Relaxed point defects in NaKTa2O6 (R3)

Each is one defect in a periodic cell, named by the atoms that it adds and removes. Nearby atoms may have rearranged, and its site needn't be the most stable one. Unless it was free, the lattice is the bulk crystal's, which may come from another functional.

Na in place of one O atom (K6Na7O35Ta12, charge +3), loosely relaxed in r2SCAN:
60
Lattice="8.4163 1.6197 4.5859 5.6108 -6.4788 -4.5859 -2.8054 8.0985 -4.5859" pbc="T T T"
Ta 5.594 0.003 -6.853
O 5.591 1.661 -5.774
O 4.125 3.972 -5.773
O 1.366 4.063 -5.761
O 4.231 -0.775 -5.707
O 7.08 -0.687 -5.716
Na 2.797 1.627 -5.675
Na 5.744 -3.104 -5.645
Na 9.141 1.146 -5.068
Ta 0.005 3.255 -4.579
Ta 5.574 3.255 -4.588
Ta 8.416 -1.638 -4.535
Ta 2.803 -1.487 -4.475
O 5.523 -4.82 -3.59
O 5.567 4.954 -3.56
K 8.315 -4.843 -3.479
K 5.652 0.042 -3.456
O 1.447 2.421 -3.503
O 7.062 2.419 -3.534
O -1.425 7.307 -3.465
O 1.355 7.385 -3.506
O 4.199 -2.406 -3.443
O 7.008 -2.437 -3.442
K 11.28 0.016 -3.382
O 9.835 2.44 -3.414
O 4.24 2.479 -3.392
O 0.008 4.868 -3.426
K 2.786 4.875 -3.43
K 8.378 4.857 -3.443
O 8.495 -0.075 -3.316
O 2.877 0.024 -3.327
Ta 5.571 -3.345 -2.366
Ta 2.801 1.7 -2.252
Ta 5.615 6.473 -2.312
Ta 11.227 -3.014 -2.167
Ta 8.418 1.669 -2.225
Na 2.14 8.604 -1.818
O 9.743 -3.981 -1.261
O 5.648 -1.655 -1.196
O 1.367 0.834 -1.173
O 2.667 3.293 -1.166
O 8.358 3.276 -1.16
O 7.002 5.688 -1.17
Na 2.639 -1.714 -1.069
Na 8.439 -1.642 -1.108
O 11.207 -1.539 -1.11
O 7.008 0.854 -1.073
O 9.869 0.94 -1.092
Na 5.564 3.352 -1.145
O 4.245 5.624 -1.142
O 5.654 8.066 -1.125
O 4.291 1.02 -1.02
Ta 5.595 -0.166 -0.163
O 4.296 3.873 1.014
O 9.777 -0.76 1.118
K 8.422 1.652 1.162
O 7.011 4.004 1.154
O 6.858 -0.607 1.287
O 6.818 2.189 3.282
Ta 8.433 1.591 4.56

Na in place of one O atom (K6Na7O35Ta12, charge +2, atomic moments summing to 0.5 μB), relaxed in r2SCAN:
60
Lattice="8.4163 1.6197 4.5859 5.6108 -6.4788 -4.5859 -2.8054 8.0985 -4.5859" pbc="T T T"
Ta 2.844 1.644 -9.125
Na 3.675 2.086 -6.273
O 4.341 4.124 -5.774
O 4.219 -0.688 -5.719
O 7.033 -0.729 -5.703
Na 8.477 1.607 -5.662
O 1.514 3.906 -5.737
Na 5.692 -3.417 -5.566
Na 2.061 1.171 -5.121
Ta 2.823 -1.664 -4.53
Ta 5.682 3.362 -4.472
O 4.194 2.368 -3.629
O 0.066 4.939 -3.568
O 5.701 -4.814 -3.46
O 4.253 -2.45 -3.455
O 8.483 0.014 -3.462
O 7.032 2.356 -3.515
O 7.029 -2.382 -3.442
O 2.805 -0.03 -3.394
K 5.616 -0.006 -3.422
K 11.248 0.014 -3.391
O 1.384 2.422 -3.403
K 2.851 4.849 -3.427
O 5.643 4.888 -3.419
K 8.473 4.853 -3.396
O -1.325 7.343 -3.431
O 9.886 2.478 -3.332
O 1.446 7.382 -3.336
Ta 8.414 1.558 -2.295
Ta 0.063 6.347 -2.323
Ta 5.645 -3.187 -2.249
Ta 11.267 -3.239 -2.25
Ta 2.853 1.614 -2.246
Ta 5.637 6.531 -2.201
O 9.885 -4.155 -1.154
O 7.038 0.743 -1.171
O 2.84 3.267 -1.173
O 12.671 -4.016 -1.116
Na 2.837 -1.561 -1.08
O 5.528 -1.629 -1.096
O 11.21 -1.623 -1.114
Na 8.447 -1.544 -1.065
O 1.452 0.816 -1.135
O 9.801 0.769 -1.111
O 4.266 0.866 -1.149
O 8.33 3.204 -1.113
O 4.239 5.676 -1.138
O 7.051 5.688 -1.137
O 5.59 8.116 -1.105
Na 5.685 3.197 -0.902
Ta 2.856 4.841 0.035
Ta 8.424 4.824 -0.003
Ta 5.646 0.007 0.063
O 7.061 -0.811 1.14
K 2.9 1.667 1.123
O 5.692 1.681 1.102
O 9.861 -0.81 1.198
K 8.404 1.597 1.218
O 4.238 4.051 1.157
O 7.034 4.112 1.193

Na in place of one Ta atom (K6Na7O36Ta11, charge -4), loosely relaxed in r2SCAN:
60
Lattice="8.4163 1.6197 4.5859 5.6108 -6.4788 -4.5859 -2.8054 8.0985 -4.5859" pbc="T T T"
Ta 5.602 0.002 -6.852
Na 2.841 1.539 -6.075
O 4.269 -0.959 -5.731
O 5.368 1.632 -5.722
O 1.441 3.972 -5.677
O 7.169 -0.586 -5.645
O 4.322 4.338 -5.635
Na 8.461 1.744 -5.508
Na 5.705 -3.493 -5.395
Ta 2.8 -1.61 -4.559
Ta 8.419 -1.622 -4.557
Ta -0.026 3.249 -4.536
Ta 5.6 3.258 -4.544
O 4.199 -2.537 -3.511
O 3.004 0.014 -3.477
K 11.207 0.107 -3.451
O 1.368 2.295 -3.505
O 6.986 2.278 -3.497
O -1.232 7.07 -3.484
K 8.354 -4.928 -3.448
O 6.965 -2.317 -3.397
O 8.553 -0.059 -3.351
K 5.622 0.004 -3.413
O 4.205 2.558 -3.418
O 5.828 4.789 -3.396
K 8.512 4.824 -3.437
K 2.8 4.852 -3.402
O 9.717 2.457 -3.274
O 0.163 4.752 -3.297
O 1.464 7.353 -3.333
O 5.752 -4.789 -3.24
Ta 5.604 -3.259 -2.256
Ta 2.782 1.601 -2.261
Ta 8.428 1.653 -2.264
Ta 5.597 6.499 -2.25
Ta 11.224 -3.23 -2.239
O 1.646 0.598 -1.255
O 5.128 7.96 -1.264
O 9.904 -4.226 -1.156
O 12.678 -3.611 -1.2
O 10.874 -1.555 -1.173
O 2.522 3.245 -1.151
O 4.323 5.379 -1.172
Na 8.379 -1.562 -1.082
O 5.283 -1.547 -1.148
O 7.072 0.642 -1.121
O 4.351 1.067 -1.102
O 8.136 3.264 -1.125
O 7.13 5.926 -1.084
Na 2.668 -1.548 -0.988
O 9.857 0.992 -1.018
Na 5.58 3.257 -1.014
Ta 5.622 -0.005 0.019
O 7.072 -1.035 0.941
O 4.132 3.897 1.079
O 6.862 4.176 1.054
O 9.835 -0.701 1.246
O 5.749 1.582 1.214
K 8.402 1.621 1.276
Na 8.407 1.604 4.564

Ta in place of one O atom (K6Na6O35Ta13, charge +1), loosely relaxed in r2SCAN:
60
Lattice="8.4163 1.6197 4.5859 5.6108 -6.4788 -4.5859 -2.8054 8.0985 -4.5859" pbc="T T T"
Ta 5.45 0.003 -6.858
Ta 7.152 1.917 -6.079
Na 2.523 1.627 -5.723
O 1.422 4.002 -5.716
O 4.213 4.252 -5.74
Na 5.586 -3.364 -5.581
O 4.186 -0.662 -5.607
O 7.269 -0.257 -5.625
Na 9.279 1.063 -4.979
Ta 5.432 3.262 -4.598
Ta 8.363 -1.63 -4.542
Ta -0.017 3.258 -4.543
O 7.237 2.162 -3.889
K 8.262 -4.748 -3.557
O 4.136 2.31 -3.579
O 4.149 -2.482 -3.49
O 6.89 -2.382 -3.545
O 1.393 2.301 -3.544
K 8.396 4.836 -3.452
O -1.398 7.275 -3.499
O 5.608 -4.853 -3.403
K 5.577 0.006 -3.377
K 11.292 -0.016 -3.371
O 9.886 2.438 -3.374
K 2.781 4.896 -3.415
O 1.361 7.306 -3.415
O 2.787 -0.102 -3.255
O 0.104 4.761 -3.292
O 5.729 4.775 -3.326
O 8.541 -0.147 -3.204
Ta 5.524 -3.217 -2.28
Ta 11.188 -3.19 -2.255
Ta 2.761 1.61 -2.261
Ta 5.634 6.412 -2.289
Ta 8.367 1.624 -2.244
O 8.252 3.293 -1.264
O 5.444 -1.553 -1.176
O 11.138 -1.552 -1.217
O 2.621 3.358 -1.25
O 5.586 8.145 -1.185
O 9.815 -4.046 -1.118
O 12.657 -3.896 -1.121
Na 2.68 -1.607 -1.129
O 1.38 0.855 -1.128
O 6.927 0.913 -1.128
O 4.22 1.017 -1.075
O 9.818 0.984 -1.071
O 4.313 5.591 -1.103
O 7.115 5.854 -1.1
Na 8.392 -1.594 -1.049
Na 5.566 3.333 -1.004
Ta 13.989 -4.828 0.008
Ta 5.586 -0.02 0.037
Ta 11.152 0.035 0.069
O 7.044 -0.887 1.03
O 6.933 3.976 1.05
O 9.772 -0.832 1.081
O 4.186 3.927 1.051
K 8.344 1.607 1.186
O 5.494 1.417 1.477

Ta in place of one O atom (K6Na6O35Ta13, charge +3), loosely relaxed in r2SCAN:
60
Lattice="8.4163 1.6197 4.5859 5.6108 -6.4788 -4.5859 -2.8054 8.0985 -4.5859" pbc="T T T"
O 4.184 0.832 -7.968
Ta 5.429 -0.083 -6.918
Ta 7.145 1.877 -6.06
Na 2.57 1.667 -5.758
O 1.423 3.992 -5.729
O 4.208 4.134 -5.74
Na 5.594 -3.341 -5.614
O 4.225 -0.757 -5.622
O 7.218 -0.181 -5.61
Na 9.288 1.082 -4.993
Ta 8.386 -1.646 -4.531
Ta 5.413 3.357 -4.539
O 7.178 2.101 -4.017
K 8.271 -4.762 -3.525
O 4.143 -2.485 -3.473
O 6.913 -2.369 -3.511
O 1.396 2.302 -3.548
O 4.185 2.369 -3.486
K 8.395 4.847 -3.461
O 5.618 -4.83 -3.42
K 5.567 0.006 -3.374
K 11.275 -0.041 -3.379
O 9.849 2.463 -3.386
K 2.769 4.908 -3.408
O 1.342 7.314 -3.427
O 2.811 -0.072 -3.295
O 0.121 4.751 -3.317
O 5.779 4.779 -3.298
O 8.545 -0.132 -3.225
Ta 5.5 -3.199 -2.293
Ta 11.195 -3.183 -2.253
Ta 2.752 1.621 -2.258
Ta 5.625 6.466 -2.273
Ta 8.403 1.597 -2.239
O 8.236 3.289 -1.277
O 9.791 -4.063 -1.156
O 5.483 -1.575 -1.157
O 11.104 -1.57 -1.206
O 2.583 3.347 -1.234
O 12.656 -3.897 -1.113
Na 2.688 -1.601 -1.148
Na 8.41 -1.525 -1.08
O 1.402 0.817 -1.112
O 6.934 0.917 -1.139
O 4.221 0.997 -1.057
O 9.814 0.98 -1.083
O 4.282 5.606 -1.125
O 7.102 5.844 -1.093
O 5.611 8.14 -1.149
Na 5.574 3.331 -1.021
Ta 13.976 -4.787 0.011
Ta 5.577 -0.003 0.031
Ta 8.395 4.83 -0.009
Ta 11.154 0.04 0.075
O 7.06 -0.89 1.045
O 4.183 3.923 1.036
O 9.781 -0.806 1.105
O 6.934 3.968 1.058
K 8.348 1.609 1.189
O 5.498 1.371 1.524

Ta in place of one O atom (K6Na6O35Ta13, charge +5), loosely relaxed in r2SCAN:
60
Lattice="8.4163 1.6197 4.5859 5.6108 -6.4788 -4.5859 -2.8054 8.0985 -4.5859" pbc="T T T"
O 4.199 0.812 -7.975
Ta 7.309 1.936 -6.181
O 7.118 -0.045 -5.697
Na 2.645 1.665 -5.693
O 1.417 3.994 -5.728
O 4.231 4.173 -5.711
Na 5.632 -3.344 -5.586
O 4.229 -0.789 -5.645
Na 9.342 1.054 -4.881
Ta 5.588 -6.399 -4.539
Ta 8.442 -1.683 -4.506
Ta 2.774 -1.612 -4.455
Ta 5.437 3.384 -4.476
O 7.106 2.156 -4.162
O 1.388 2.316 -3.551
K 8.258 -4.763 -3.542
O 4.169 -2.501 -3.47
O 6.913 -2.36 -3.502
O 4.185 2.356 -3.523
K 8.385 4.84 -3.452
O 5.621 -4.837 -3.392
K 11.281 -0.071 -3.359
K 5.589 0.021 -3.413
K 2.747 4.927 -3.41
O 2.809 -0.077 -3.3
O 9.842 2.459 -3.344
O 0.074 4.765 -3.331
O 5.722 4.76 -3.285
O 1.308 7.451 -3.342
O 8.505 -0.118 -3.243
Ta 5.548 -3.204 -2.278
Ta 11.266 -3.171 -2.25
Ta 2.712 1.642 -2.283
Ta -0.172 6.324 -2.35
Ta 5.579 6.541 -2.268
Ta 8.485 1.562 -2.201
O 9.725 -4.194 -1.28
O 8.214 3.268 -1.265
Na 2.7 -1.604 -1.168
O 11.055 -1.615 -1.176
O 6.936 0.906 -1.151
O 2.577 3.351 -1.237
O 12.624 -3.941 -1.071
O 5.419 -1.569 -1.129
Na 8.436 -1.544 -1.069
O 1.381 0.825 -1.119
O 9.81 0.941 -1.053
O 4.215 1.011 -1.074
O 4.235 5.616 -1.123
O 7.058 5.797 -1.089
O 5.603 8.133 -1.133
Na 5.574 3.357 -1.02
Ta 5.581 0.041 -0.071
Ta 8.39 4.811 -0.095
O 4.179 3.911 1.042
O 7.046 -0.889 1.057
O 9.793 -0.833 1.138
O 6.937 3.981 1.095
K 8.352 1.611 1.201
O 5.547 1.38 1.492

Ta in place of one O atom (K6Na6O35Ta13, charge +7), loosely relaxed in r2SCAN:
60
Lattice="8.4163 1.6197 4.5859 5.6108 -6.4788 -4.5859 -2.8054 8.0985 -4.5859" pbc="T T T"
Ta 2.815 1.672 -9.091
O 4.151 0.946 -7.809
O 7.153 -0.058 -5.807
O 1.397 3.932 -5.764
O 4.168 3.852 -5.822
Na 2.714 1.666 -5.698
Na 5.663 -3.291 -5.565
O 4.316 -0.876 -5.648
Na 9.472 1.011 -4.799
Ta 8.442 -1.66 -4.509
Ta 5.492 3.407 -4.53
Ta 2.797 -1.622 -4.411
O 7.08 2.16 -4.406
O 5.468 -4.743 -3.597
O 1.416 2.373 -3.568
O 5.603 4.979 -3.567
O 6.894 -2.357 -3.479
O 0.072 4.905 -3.499
O 9.789 -2.44 -3.438
O 2.784 0.011 -3.413
K 5.63 0.037 -3.444
O 4.292 2.423 -3.429
K 8.366 4.804 -3.44
K 2.794 4.912 -3.374
O 4.096 -2.398 -3.253
O 8.45 -0.074 -3.283
K 11.331 -0.088 -3.281
O 9.838 2.454 -3.267
O 1.157 7.753 -3.233
O 3.759 7.564 -2.755
Ta -0.103 6.319 -2.352
Ta 5.571 -3.226 -2.271
Ta 11.256 -3.145 -2.277
Ta 2.7 1.666 -2.326
Ta 8.545 1.537 -2.155
Ta 5.639 6.534 -2.169
Ta 2.201 8.507 -1.786
O 9.646 -4.31 -1.53
Na 2.721 -1.583 -1.183
Na 8.499 -1.548 -1.17
O 4.147 0.803 -1.171
O 1.28 0.857 -1.182
O 8.146 3.213 -1.201
O 2.619 3.326 -1.208
O 12.247 -4.565 -1.144
O 6.987 0.763 -1.114
O 9.846 0.85 -1.067
O 4.278 5.54 -1.08
O 6.988 5.664 -1.141
O 5.604 -1.683 -0.965
O 11.171 -1.704 -1.043
O 5.805 8.052 -0.979
Na 5.525 3.329 -0.942
Ta 5.532 0.076 -0.155
Ta 8.428 4.779 -0.103
K 2.607 1.77 0.968
O 9.671 -0.762 1.119
O 5.506 1.636 1.124
K 8.337 1.605 1.213
O 7.052 4.04 1.265

Ta in place of one O atom (K6Na6O35Ta13, charge +2, atomic moments summing to 0.8 μB), loosely relaxed in r2SCAN:
60
Lattice="8.4163 1.6197 4.5859 5.6108 -6.4788 -4.5859 -2.8054 8.0985 -4.5859" pbc="T T T"
O 4.197 0.822 -8.004
Ta 5.444 -0.044 -6.89
Ta 7.158 1.905 -6.09
Na 2.55 1.649 -5.749
O 1.429 3.99 -5.723
O 4.221 4.173 -5.742
Na 5.592 -3.352 -5.607
O 4.214 -0.732 -5.617
O 7.241 -0.248 -5.626
Na 9.282 1.063 -4.953
Ta 5.432 3.307 -4.565
Ta 8.364 -1.631 -4.545
O 7.204 2.156 -3.907
K 8.265 -4.748 -3.54
O 4.141 -2.486 -3.477
O 6.898 -2.376 -3.529
O 1.398 2.295 -3.549
O 4.167 2.35 -3.517
K 8.397 4.847 -3.456
O 5.615 -4.839 -3.418
K 5.572 0.009 -3.381
K 11.281 -0.028 -3.371
O 9.866 2.455 -3.38
K 2.779 4.897 -3.414
O 1.352 7.299 -3.437
O 2.801 -0.083 -3.282
O 0.13 4.748 -3.298
O 5.773 4.766 -3.292
O 8.535 -0.139 -3.215
Ta 5.503 -3.206 -2.297
Ta 11.185 -3.178 -2.261
Ta 2.757 1.616 -2.261
Ta 8.362 1.623 -2.251
Ta 5.627 6.436 -2.282
O 8.239 3.294 -1.262
O 5.479 -1.572 -1.171
O 11.114 -1.56 -1.21
O 2.597 3.346 -1.241
O 5.597 8.138 -1.159
O 9.814 -4.051 -1.135
O 12.659 -3.894 -1.12
Na 2.673 -1.6 -1.145
Na 8.389 -1.542 -1.072
O 1.396 0.826 -1.117
O 6.933 0.906 -1.134
O 4.222 0.998 -1.067
O 9.821 0.984 -1.085
O 4.297 5.595 -1.114
O 7.113 5.861 -1.09
Na 5.567 3.326 -1
Ta 13.973 -4.803 0.005
Ta 5.576 -0.016 0.032
Ta 8.4 4.858 0.018
Ta 11.139 0.045 0.062
O 7.05 -0.895 1.042
O 4.186 3.931 1.041
O 9.767 -0.815 1.09
O 6.936 3.983 1.057
K 8.342 1.609 1.185
O 5.501 1.405 1.484

Ta in place of one O atom (K6Na6O35Ta13, charge +4, atomic moments summing to 0.8 μB), loosely relaxed in r2SCAN:
60
Lattice="8.4163 1.6197 4.5859 5.6108 -6.4788 -4.5859 -2.8054 8.0985 -4.5859" pbc="T T T"
O 4.198 0.814 -7.977
Ta 5.441 -0.119 -6.93
Ta 7.21 1.892 -6.099
Na 2.599 1.657 -5.732
O 1.42 3.997 -5.727
O 4.22 4.159 -5.718
Na 5.598 -3.347 -5.607
O 4.23 -0.765 -5.637
O 7.19 -0.139 -5.636
Na 9.321 1.064 -4.931
Ta 5.568 -6.399 -4.559
Ta 8.4 -1.66 -4.524
Ta 5.427 3.377 -4.51
O 7.169 2.123 -4.061
K 8.268 -4.762 -3.528
O 4.155 -2.488 -3.474
O 6.911 -2.365 -3.512
O 1.392 2.314 -3.55
O 4.192 2.366 -3.505
K 8.388 4.848 -3.461
O 5.624 -4.835 -3.401
K 11.277 -0.057 -3.37
K 5.573 0.013 -3.39
O 9.852 2.463 -3.368
K 2.755 4.917 -3.409
O 1.341 7.367 -3.383
O 2.807 -0.07 -3.303
O 0.091 4.757 -3.317
O 5.748 4.768 -3.296
O 8.53 -0.127 -3.229
Ta 5.51 -3.2 -2.289
Ta 11.22 -3.178 -2.258
Ta 2.74 1.627 -2.264
Ta 5.606 6.505 -2.264
Ta 8.43 1.584 -2.232
O 8.233 3.284 -1.275
O 9.769 -4.119 -1.201
Na 2.677 -1.601 -1.159
O 11.093 -1.591 -1.196
O 2.584 3.349 -1.237
O 12.649 -3.91 -1.097
O 5.458 -1.569 -1.145
Na 8.411 -1.528 -1.077
O 1.398 0.82 -1.114
O 6.934 0.92 -1.142
O 4.219 1.004 -1.064
O 9.812 0.965 -1.077
O 4.268 5.61 -1.126
O 7.087 5.83 -1.097
O 5.606 8.139 -1.148
Na 5.554 3.336 -1.017
Ta 5.585 0.013 -0.011
Ta 8.393 4.813 -0.047
Ta 11.163 0.03 0.092
O 7.059 -0.888 1.041
O 4.176 3.922 1.042
O 9.786 -0.819 1.111
O 6.927 3.968 1.06
K 8.349 1.611 1.193
O 5.51 1.366 1.523

Ta in place of one O atom (K6Na6O35Ta13, charge +6, atomic moments summing to 0.7 μB), loosely relaxed in r2SCAN:
60
Lattice="8.4163 1.6197 4.5859 5.6108 -6.4788 -4.5859 -2.8054 8.0985 -4.5859" pbc="T T T"
Ta 2.798 1.672 -9.101
O 4.151 0.947 -7.816
O 7.184 -0.135 -5.771
O 4.168 3.86 -5.822
O 1.401 3.961 -5.755
Na 2.712 1.659 -5.679
Na 5.661 -3.291 -5.575
O 4.303 -0.865 -5.636
Na 9.393 1.056 -4.857
Ta 8.435 -1.65 -4.519
Ta 5.507 3.356 -4.509
Ta 2.787 -1.62 -4.418
O 7.138 2.215 -4.227
O 5.482 -4.733 -3.6
O 5.599 4.949 -3.56
O 6.896 -2.362 -3.503
O 1.404 2.393 -3.542
O 0.058 4.923 -3.482
O 9.787 -2.457 -3.436
O 2.77 0.012 -3.415
K 5.628 0.027 -3.43
O 4.273 2.395 -3.439
K 8.364 4.822 -3.437
K 2.784 4.901 -3.391
O 4.09 -2.394 -3.259
O 8.469 -0.079 -3.279
K 11.315 -0.064 -3.3
O 9.859 2.456 -3.28
O 1.209 7.621 -3.346
O 3.795 7.484 -2.867
Ta 5.59 -3.243 -2.276
Ta 11.268 -3.151 -2.271
Ta 2.701 1.655 -2.313
Ta -0.106 6.351 -2.32
Ta 8.525 1.562 -2.184
Ta 5.592 6.545 -2.205
Ta 2.03 8.489 -1.798
O 9.648 -4.302 -1.479
Na 8.51 -1.568 -1.175
O 1.301 0.848 -1.175
O 4.168 0.808 -1.162
O 8.188 3.236 -1.2
O 2.64 3.32 -1.204
O 12.317 -4.446 -1.113
O 11.164 -1.69 -1.057
Na 2.713 -1.605 -1.138
O 6.994 0.806 -1.113
O 9.837 0.868 -1.082
O 4.29 5.545 -1.072
O 6.991 5.686 -1.146
O 5.655 -1.674 -1.006
O 5.767 8.061 -1.002
Na 5.533 3.342 -0.931
Ta 5.566 0.046 -0.14
Ta 8.417 4.817 -0.101
K 2.619 1.743 0.974
O 9.66 -0.767 1.101
O 5.483 1.595 1.184
K 8.334 1.615 1.208
O 7.036 4.042 1.241

Ta in place of one K atom (K5Na6O36Ta13, charge +4), loosely relaxed in r2SCAN:
60
Lattice="8.4163 1.6197 4.5859 5.6108 -6.4788 -4.5859 -2.8054 8.0985 -4.5859" pbc="T T T"
Ta 2.856 1.569 -9.102
O 5.42 2.034 -6.227
O 1.478 3.882 -5.789
O 4.202 -0.671 -5.714
O 4.435 4.423 -5.734
O 7.02 -0.648 -5.628
Na 2.797 1.592 -5.608
Ta 2.798 -1.557 -4.575
Ta 5.641 3.18 -4.371
O 4.287 -2.621 -3.665
O 7.097 2.235 -3.662
O -1.33 7.065 -3.672
O 4.168 2.327 -3.586
O 1.38 2.305 -3.537
K 2.815 4.845 -3.454
O 7.106 -2.616 -3.403
K 5.605 -0.031 -3.388
K 11.226 0.001 -3.421
K 8.372 4.847 -3.415
O 1.434 7.241 -3.437
O 2.87 -0.133 -3.309
O 8.531 -0.12 -3.338
O 9.888 2.539 -3.324
O 5.693 4.712 -3.283
O 0.078 4.768 -3.316
O 6.266 -4.948 -3.245
Ta 8.186 -4.253 -2.706
Ta -0.021 6.463 -2.374
Ta 5.425 -3.152 -2.269
Ta 5.639 6.52 -2.263
Ta 11.317 -3.219 -2.202
Ta 2.748 1.62 -2.205
Ta 8.424 1.599 -2.227
O 9.691 -4.09 -1.278
O 2.63 3.285 -1.254
O 5.394 -1.61 -1.227
O 11.046 -1.591 -1.245
O 1.386 0.77 -1.171
O 7.029 0.754 -1.154
O 8.202 3.244 -1.197
Na 2.816 8.111 -1.151
O 5.432 8.134 -1.158
Na 2.716 -1.529 -1.071
O 9.841 0.917 -1.087
O 4.234 0.977 -1.057
Na 0.097 3.259 -1.103
O 4.293 5.541 -1.068
O 7.121 5.858 -1.106
O 12.651 -3.878 -1.008
Na 8.428 -1.382 -0.899
Na 5.556 3.204 -0.887
Ta 2.791 4.936 -0.061
Ta 8.388 4.814 0.011
Ta 5.584 0.057 0.079
O 7.054 -0.952 1.065
O 9.806 -0.837 1.119
O 3.939 3.496 1.1
O 6.873 4.047 1.068
K 8.412 1.605 1.179
O 5.712 1.511 1.299

Ta in place of one K atom (K5Na6O36Ta13, charge +3, atomic moments summing to 0.8 μB), loosely relaxed in r2SCAN:
60
Lattice="8.4163 1.6197 4.5859 5.6108 -6.4788 -4.5859 -2.8054 8.0985 -4.5859" pbc="T T T"
Ta 2.848 1.576 -9.107
O 5.404 1.964 -6.199
O 1.486 3.895 -5.774
O 4.206 -0.699 -5.713
O 4.416 4.451 -5.689
O 7.033 -0.635 -5.641
Na 2.766 1.582 -5.613
Ta 2.795 -1.575 -4.571
Ta 5.63 3.212 -4.414
O -1.334 7.057 -3.672
O 4.278 -2.616 -3.63
O 7.072 2.25 -3.634
O 4.162 2.341 -3.599
O 7.048 -2.576 -3.467
O 1.374 2.303 -3.525
K 2.813 4.852 -3.458
K 5.603 -0.023 -3.403
K 11.219 -0.005 -3.42
K 8.387 4.843 -3.416
O 1.429 7.257 -3.443
O 2.873 -0.13 -3.31
O 8.524 -0.116 -3.333
O 9.876 2.519 -3.345
O 0.087 4.772 -3.322
O 6.195 -4.987 -3.24
O 5.699 4.705 -3.245
Ta 8.16 -4.304 -2.707
Ta -0.026 6.474 -2.351
Ta 5.48 -3.159 -2.255
Ta 5.633 6.502 -2.263
Ta 11.29 -3.234 -2.209
Ta 2.762 1.621 -2.215
Ta 8.416 1.597 -2.238
O 2.653 3.304 -1.28
O 9.766 -4.125 -1.226
O 5.375 -1.588 -1.226
O 11.052 -1.588 -1.236
O 7.038 0.746 -1.156
O 1.409 0.771 -1.162
O 8.214 3.244 -1.196
Na 2.813 8.119 -1.156
O 5.44 8.132 -1.169
Na 2.741 -1.54 -1.072
O 9.845 0.922 -1.087
O 4.252 1 -1.066
Na 0.098 3.258 -1.101
O 4.291 5.555 -1.061
O 7.126 5.865 -1.105
O 12.671 -3.869 -1.025
Na 8.426 -1.402 -0.942
Na 5.557 3.208 -0.914
Ta 8.393 4.825 0.014
Ta 2.784 4.912 -0.043
Ta 5.583 0.048 0.072
O 7.051 -0.951 1.064
O 9.804 -0.841 1.115
O 3.937 3.545 1.136
O 6.881 4.058 1.072
K 8.422 1.603 1.176
O 5.746 1.523 1.282

Ta in place of one Na atom (K6Na5O36Ta13, charge +4), loosely relaxed in r2SCAN:
60
Lattice="8.4163 1.6197 4.5859 5.6108 -6.4788 -4.5859 -2.8054 8.0985 -4.5859" pbc="T T T"
O 4.384 -1.144 -5.752
O 7.097 -0.53 -5.658
O 4.723 1.567 -5.705
O 1.866 3.28 -5.705
O 4.386 4.325 -5.73
Na 5.581 -3.306 -5.607
Ta 2.804 1.59 -5.089
Ta 2.889 -1.708 -4.551
Ta 8.452 -1.515 -4.554
Ta 11.171 3.245 -4.535
Ta 5.605 3.335 -4.538
O 3.02 0.161 -3.603
O 1.445 2.158 -3.593
O 3.965 2.53 -3.587
O 9.688 2.499 -3.553
O 5.711 -4.808 -3.529
O 6.919 2.25 -3.505
O 0.181 4.854 -3.491
O -1.427 7.158 -3.529
K 8.413 -4.878 -3.382
O 6.944 -2.352 -3.433
K 5.621 -0.034 -3.387
K 11.217 0.011 -3.409
O 5.71 4.775 -3.362
K 2.815 4.894 -3.371
K 8.428 4.862 -3.44
O 4.094 -2.505 -3.331
O 8.563 -0.034 -3.303
O 1.361 7.408 -3.344
Ta 11.192 -3.287 -2.279
Ta 5.725 -3.23 -2.289
Ta 8.321 1.685 -2.308
Ta -0.033 6.397 -2.318
Ta 5.636 6.552 -2.253
Ta 2.805 1.638 -2.061
O 9.877 -4.281 -1.151
O 10.997 -1.59 -1.158
O 1.49 0.65 -1.166
O 4.332 0.971 -1.153
O 8.052 3.26 -1.19
O 7.253 5.888 -1.197
O 5.489 8.101 -1.175
O 5.356 -1.699 -1.079
Na 8.415 -1.577 -1.091
O 7.16 0.626 -1.115
O 10.228 1.594 -1.138
O 2.601 3.278 -1.139
O 4.317 5.582 -1.115
Na 2.87 8.107 -1.121
Na 2.76 -1.61 -0.97
Na 5.579 3.24 -0.928
Ta 8.34 4.82 0.001
Ta 5.634 -0.05 0.052
O 9.74 -0.684 1.045
O 7.003 -0.919 1.138
O 5.7 1.625 1.128
O 4.187 3.963 1.111
K 8.393 1.608 1.17
O 7.014 4.151 1.158
O 7.082 2.58 3.41
